Relaxed point defects in Pt3Sc (Pm-3m)

Each is one defect in a periodic cell, named by the atoms that it adds and removes. Nearby atoms may have rearranged, and its site needn't be the most stable one. Unless it was free, the lattice is the bulk crystal's, which may come from another functional.

One Sc vacancy (Pt36Sc11), relaxed in r2SCAN:
47
Lattice="3.9778 7.9557 3.9778 3.9778 3.9778 -7.9557 -7.9557 3.9778 3.9778" pbc="T T T"
Pt 2.018 3.978 -5.996
Pt 3.979 5.935 -5.999
Pt 1.989 1.989 -3.978
Sc 0 3.978 -3.978
Pt -2.018 5.995 -3.977
Pt 1.995 5.964 -3.985
Sc -0.007 7.954 -3.98
Sc 4.003 7.956 -4.003
Pt 5.999 9.976 -3.979
Pt 0 1.96 -1.96
Pt -1.989 3.978 -1.989
Pt 1.985 3.975 -1.985
Pt -3.977 5.995 -2.018
Pt -0.004 5.971 -1.993
Pt 3.978 5.967 -1.989
Pt -2.019 7.953 -2.019
Pt 1.995 7.956 -1.995
Pt -0.004 9.936 -1.99
Pt 3.985 9.947 -1.995
Pt 1.985 11.936 -1.985
Pt -1.96 1.96 0
Sc -3.978 3.978 0
Sc -0.001 3.973 -0.001
Pt -1.993 5.971 -0.004
Pt 1.99 5.975 0.004
Sc -3.98 7.954 -0.007
Sc 0 7.956 0
Sc 3.98 7.957 0.007
Pt -1.99 9.936 -0.004
Pt 1.993 9.94 0.004
Sc 0.001 11.938 0.001
Pt -3.978 1.989 1.989
Pt -5.996 3.978 2.018
Pt -1.985 3.975 1.985
Pt 1.989 3.978 1.989
Pt -3.985 5.964 1.995
Pt 0.004 5.975 1.99
Pt -1.995 7.956 1.995
Pt 2.019 7.958 2.019
Pt 0.004 9.94 1.993
Pt -1.985 11.936 1.985
Pt -5.999 5.935 3.979
Pt -1.989 5.967 3.978
Sc -4.003 7.956 4.003
Sc 0.007 7.957 3.98
Pt -1.995 9.947 3.985
Pt -3.979 9.976 5.999
